Relaxed surfaces of In3GaO6 (R-3)

Miller indices refer to the conventional cell with roughly a = 9.1 Å, c = 10.8 Å. A slab's termination, or an adsorbate's site, needn't be the most stable one. Unless it was free, the lattice is the bulk crystal's, which may come from another functional.

A (21-34) slab (12 Ga, 36 In and 72 O atoms), relaxed in r2SCAN+rVV10:
120
Lattice="6.2337 0 0 0.2921 19.8485 0 0 0 25.0271" pbc="T T F"
O 4.188 9.768 7.175
O 5.601 11.985 7.238
O 1.395 19.338 7.339
O 2.499 2.164 7.545
In 4.462 2.78 7.465
O 5.992 4.204 7.482
In 0.453 6.144 7.595
O 2.479 6.508 7.564
In 3.492 11.773 7.602
O 6.19 15.959 7.606
Ga 5.986 10.204 7.715
O 3.548 13.834 7.69
Ga 2.838 0.087 7.821
O 4.651 0.751 7.798
O 0.363 8.282 7.802
O 3.576 18.058 7.842
In 2.576 8.64 7.88
O 1.687 10.594 7.972
In 5.756 13.962 7.98
In 1.577 17.275 8.017
In 0.014 0.209 9.018
In 4.693 16.785 9.021
O 3.998 3.865 9.276
O 5.422 6.153 9.302
O 1.101 13.408 9.326
O 2.583 16.016 9.447
In 3.271 5.872 9.463
O 6.447 17.972 9.546
O 2.178 0.432 9.62
Ga 5.857 4.223 9.615
O 5.818 10.195 9.632
Ga 2.976 14.114 9.552
In 2.254 2.613 9.657
O 3.414 8.071 9.716
O 0.111 2.354 9.76
O 3.41 12.089 9.76
O 1.489 4.73 9.899
O 4.869 14.716 9.864
In 5.621 8.133 10.019
In 1.376 11.39 10.092
O 4.243 17.66 11.037
O 5.274 0.145 11.067
In 4.46 10.963 11.186
In 6.427 14.222 11.211
O 0.972 7.577 11.288
In 3.455 19.674 11.356
O 3.222 2.143 11.527
O 2.388 10.141 11.497
O 2.408 14.277 11.494
Ga 6.105 18.093 11.453
O 5.673 4.272 11.56
O 3.259 6.231 11.648
Ga 2.838 8.221 11.633
O 6.271 12.08 11.608
In 2.548 16.494 11.614
In 5.43 2.126 11.78
O 4.728 8.851 11.895
O 0.404 16.241 11.879
O 1.743 18.533 11.933
In 1.202 5.482 11.979
In 4.302 5.006 13.048
O 0.776 1.637 13.132
O 4.053 11.803 13.094
O 5.392 14.095 13.148
In 6.308 8.362 13.247
Ga 2.665 2.267 13.394
O 2.245 4.256 13.379
In 3.248 13.842 13.413
O 5.758 18.256 13.419
O 3.116 0.347 13.53
O 6.064 6.216 13.467
O 2.281 8.345 13.5
O 3.387 16.059 13.533
Ga 5.924 12.243 13.574
O 4.531 2.911 13.739
In 2.341 10.662 13.671
In 5.602 16.115 13.816
In 1.336 19.374 13.841
O 0.229 10.343 13.96
O 1.553 12.676 13.99
In 4.419 18.946 14.935
In 6.116 2.355 15.008
O 4.014 5.757 15.128
O 0.927 15.62 15.163
O 2.09 2.416 15.311
O 5.392 8.134 15.267
O 2.385 18.248 15.267
O 5.919 0.293 15.395
Ga 5.88 6.264 15.412
In 3.249 7.875 15.371
O 3.325 10.056 15.407
O 5.582 12.364 15.481
Ga 2.82 16.222 15.475
In 2.233 4.616 15.564
O 3.212 14.32 15.58
O 0.082 4.334 15.725
O 4.694 16.929 15.701
O 1.505 6.622 15.751
In 5.489 10.279 16.009
In 1.102 13.552 16.006
In 4.218 13.061 17.01
In 6.273 16.374 17.047
In 2.927 1.848 17.147
O 4.109 19.742 17.055
O 5.14 2.205 17.225
O 0.852 9.737 17.229
Ga 2.665 10.401 17.206
O 2.22 12.278 17.185
Ga 5.751 0.284 17.312
O 2.247 16.503 17.337
In 5.051 4.344 17.432
O 5.839 14.377 17.421
In 2.303 18.564 17.425
O 3.024 3.98 17.463
O 5.745 6.283 17.545
O 3.005 8.323 17.482
In 1.042 7.708 17.563
O 4.4 10.998 17.688
O 6.428 18.352 17.789
O 1.315 0.72 17.852

A (12-32) slab (10 Ga, 30 In and 60 O atoms), relaxed in r2SCAN+rVV10:
100
Lattice="8.7118 0 0 -0.209 10.879 0 0 0 26.8434" pbc="T T F"
O 5.421 6.694 7.517
O 0.076 3.931 7.602
O 7.946 9.526 7.684
O 5.117 1.282 7.782
In 1.094 5.631 7.809
In 6.874 0.281 7.911
O 2.306 0.8 7.956
O 2.764 6.57 8.06
In 6.673 7.963 8.356
In 1.375 2.514 8.454
Ga 4.383 5.542 8.46
Ga 3.722 10.788 8.46
O 5.647 4.173 8.6
O 2.668 9.292 8.693
O 5.389 9.696 8.742
O 2.996 3.836 8.852
O 8.245 6.459 8.91
O 8.394 1.177 8.965
In 0.817 10.247 8.951
In 7.518 4.373 9.423
In 4.834 2.568 9.608
In 2.636 7.692 10.01
O 4.283 0.562 10.243
O 0.616 3.342 10.331
O 4.005 5.93 10.31
O 0.663 8.692 10.417
O 6.622 8.024 10.541
O 6.729 2.747 10.718
Ga 8.331 7.1 10.841
Ga 8.372 1.675 10.938
In 2.415 4.416 10.901
In 5.468 9.856 10.891
O 1.289 0.569 11.008
O 1.368 6.253 11.117
O 7.22 5.524 11.247
O 7.426 0 11.486
O 3.792 2.91 11.508
O 3.951 8.431 11.502
In 5.385 6.695 11.692
In 3.153 0.839 12.001
In 0.29 9.785 12.245
In 6.915 3.898 12.626
O 8.45 7.715 12.74
O 4.734 10.593 12.849
O 8.283 2.174 12.855
O 5.088 5.042 13.023
O 2.236 4.422 13.092
O 2.156 10.034 13.245
Ga 3.938 3.48 13.422
In 1.176 6.251 13.359
Ga 3.833 8.92 13.422
In 6.7 0.709 13.484
O 5.511 7.805 13.598
O 2.788 1.918 13.82
O 5.64 2.538 13.752
O 8.305 4.787 13.989
O 2.933 7.247 13.994
O 7.928 10.124 14.103
In 0.96 3.062 14.217
In 7.377 8.054 14.598
In 4.723 6.121 14.842
In 2.49 0.265 15.151
O 4.083 4.05 15.335
O 3.716 9.408 15.341
O 0.45 6.96 15.357
O 0.656 1.437 15.596
O 6.507 0.708 15.726
O 6.587 6.392 15.835
In 5.461 2.544 15.942
Ga 8.216 5.286 15.906
In 2.198 7.983 15.952
Ga 8.047 10.739 16.002
O 1.147 4.214 16.125
O 1.044 9.815 16.302
O 7.004 9.148 16.427
O 3.871 1.031 16.533
O 7.26 3.619 16.513
O 3.592 6.399 16.601
In 5.03 10.147 16.834
In 3.042 4.392 17.236
In 0.358 2.587 17.42
O 8.343 0.502 17.933
O 8.194 5.783 17.878
In 6.849 7.592 17.892
O 4.88 3.124 17.991
O 2.278 8.143 18.101
O 2.229 2.787 18.244
O 4.998 8.547 18.15
Ga 3.493 1.418 18.383
In 6.5 4.447 18.39
Ga 3.945 7.051 18.383
In 0.994 9.876 18.487
O 5.111 0.39 18.783
O 5.57 6.16 18.888
In 1.002 6.68 18.933
In 6.782 1.329 19.034
O 2.759 5.678 19.062
O 7.8 3.029 19.242
O 8.432 8.313 19.16
O 2.455 0.266 19.326

A (21-34) slab (18 Ga, 54 In and 108 O atoms), relaxed in r2SCAN+rVV10 with the first 60 atoms held:
180
Lattice="6.2337 0 0 0.2921 19.8485 0 0 0 30.8955" pbc="T T F"
In 4.297 5.032 13.038
O 4.066 11.774 13.044
In 6.271 8.318 13.143
O 5.418 14.084 13.145
O 0.803 1.644 13.218
O 2.249 4.237 13.386
O 2.258 8.395 13.445
In 3.284 13.81 13.358
Ga 2.679 2.285 13.492
O 6.112 6.192 13.499
Ga 5.942 12.21 13.492
O 3.392 16.024 13.538
O 5.771 18.227 13.484
O 3.108 0.333 13.598
In 2.365 10.609 13.625
O 4.555 2.927 13.765
O 0.231 10.335 13.838
In 5.612 16.101 13.84
O 1.583 12.645 13.939
In 1.353 19.387 13.945
O 3.92 5.857 15
In 4.443 18.964 14.994
In 6.125 2.401 15.099
O 5.272 8.167 15.101
O 0.949 15.575 15.174
In 3.138 7.893 15.314
O 2.395 18.169 15.342
O 2.112 2.478 15.401
Ga 5.795 6.293 15.448
O 5.625 12.31 15.44
Ga 2.825 16.217 15.448
O 5.966 0.275 15.455
O 3.246 10.107 15.494
In 2.219 4.692 15.581
O 3.254 14.265 15.554
O 4.701 16.858 15.722
O 0.085 4.418 15.794
In 5.466 10.184 15.796
O 1.437 6.728 15.895
In 1.207 13.47 15.901
In 4.297 13.047 16.951
O 4.066 19.789 16.957
O 5.126 2.25 17.057
O 0.803 9.658 17.13
In 6.271 16.333 17.056
In 2.992 1.976 17.271
O 2.249 12.252 17.298
Ga 5.649 0.376 17.404
O 5.479 6.393 17.396
Ga 2.679 10.3 17.404
O 6.112 14.207 17.411
O 2.258 16.409 17.357
O 3.1 4.19 17.45
O 3.108 8.348 17.51
In 2.365 18.623 17.537
O 4.555 10.941 17.678
In 5.32 4.267 17.752
O 6.465 18.35 17.75
O 1.291 0.811 17.851
In 1.061 7.553 17.857
O 4.182 9.773 7.136
O 5.595 11.998 7.215
O 1.386 19.348 7.388
In 4.446 2.762 7.48
O 5.988 4.169 7.485
O 2.472 6.49 7.528
O 2.487 2.146 7.589
In 0.452 6.107 7.581
In 3.487 11.784 7.561
O 6.185 15.984 7.624
Ga 5.981 10.208 7.669
O 3.545 13.849 7.667
O 0.353 8.267 7.771
In 2.566 8.631 7.825
Ga 2.834 0.087 7.869
O 4.65 0.746 7.852
O 1.68 10.592 7.915
O 3.575 18.063 7.861
In 5.745 13.984 7.96
In 1.573 17.292 8.046
In 0.014 0.216 9.079
In 4.698 16.812 9.056
O 3.997 3.852 9.292
O 5.411 6.136 9.275
O 1.101 13.424 9.295
In 3.262 5.855 9.436
Ga 2.974 14.13 9.53
O 2.583 16.028 9.465
Ga 5.855 4.198 9.629
O 5.82 10.192 9.585
O 6.455 17.977 9.6
O 2.185 0.416 9.673
In 2.268 2.593 9.717
O 3.4 8.06 9.658
O 3.403 12.094 9.715
O 0.124 2.343 9.822
O 1.485 4.724 9.892
In 5.615 8.123 9.948
O 4.865 14.72 9.855
In 1.37 11.4 10.038
O 5.28 0.147 11.136
In 4.454 10.953 11.117
O 4.245 17.668 11.077
O 0.954 7.561 11.246
In 6.436 14.241 11.186
O 2.382 10.14 11.433
In 3.451 19.689 11.43
O 6.259 12.092 11.547
O 2.412 14.269 11.475
Ga 6.111 18.111 11.517
O 3.23 2.131 11.587
O 5.665 4.283 11.564
O 3.245 6.244 11.623
Ga 2.819 8.215 11.562
In 2.545 16.509 11.633
O 4.703 8.847 11.819
In 5.45 2.126 11.865
O 0.408 16.236 11.899
In 1.209 5.447 11.984
O 1.745 18.535 12.012
In 4.149 7.138 18.912
O 3.905 13.899 18.884
In 6.141 10.459 19.03
O 5.242 16.197 18.997
O 0.654 3.739 19.076
O 5.332 0.493 19.349
Ga 2.538 4.37 19.333
O 2.113 6.341 19.272
O 5.926 8.302 19.332
O 2.128 10.454 19.309
In 3.105 15.924 19.262
Ga 5.772 14.323 19.379
O 3.238 18.165 19.42
O 2.976 2.445 19.463
In 2.198 12.745 19.465
O 4.403 5.024 19.65
In 5.447 18.192 19.71
In 0.903 1.632 19.778
O 6.311 12.438 19.76
O 1.404 14.766 19.819
In 3.988 1.185 20.858
In 5.976 4.462 20.948
O 3.872 7.861 21.003
O 0.784 17.714 21.04
O 5.233 10.242 21.073
O 1.954 0.492 21.18
O 1.957 4.525 21.237
In 3.089 9.992 21.179
O 3.173 12.17 21.223
O 5.771 2.393 21.31
Ga 5.736 8.387 21.267
O 5.428 14.457 21.296
O 3.067 16.406 21.43
Ga 2.676 18.303 21.365
In 2.095 6.73 21.459
O 6.18 6.449 21.62
O 1.36 8.734 21.604
O 4.548 19.01 21.601
In 5.343 12.369 21.816
In 0.951 15.622 21.839
In 4.077 15.142 22.85
In 6.138 18.449 22.935
O 3.677 1.993 22.98
O 0.707 11.839 23.043
Ga 2.523 12.498 23.027
O 2.074 14.371 23.035
In 2.791 3.955 23.07
O 5.004 4.318 23.124
Ga 5.61 2.377 23.227
O 2.104 18.585 23.229
In 1.87 0.801 23.335
In 4.906 6.478 23.314
O 2.87 10.439 23.306
O 5.699 16.45 23.271
O 2.886 6.095 23.367
O 5.603 8.416 23.41
In 0.912 9.823 23.416
O 4.263 13.086 23.508
O 5.996 0.587 23.681
O 1.175 2.813 23.76
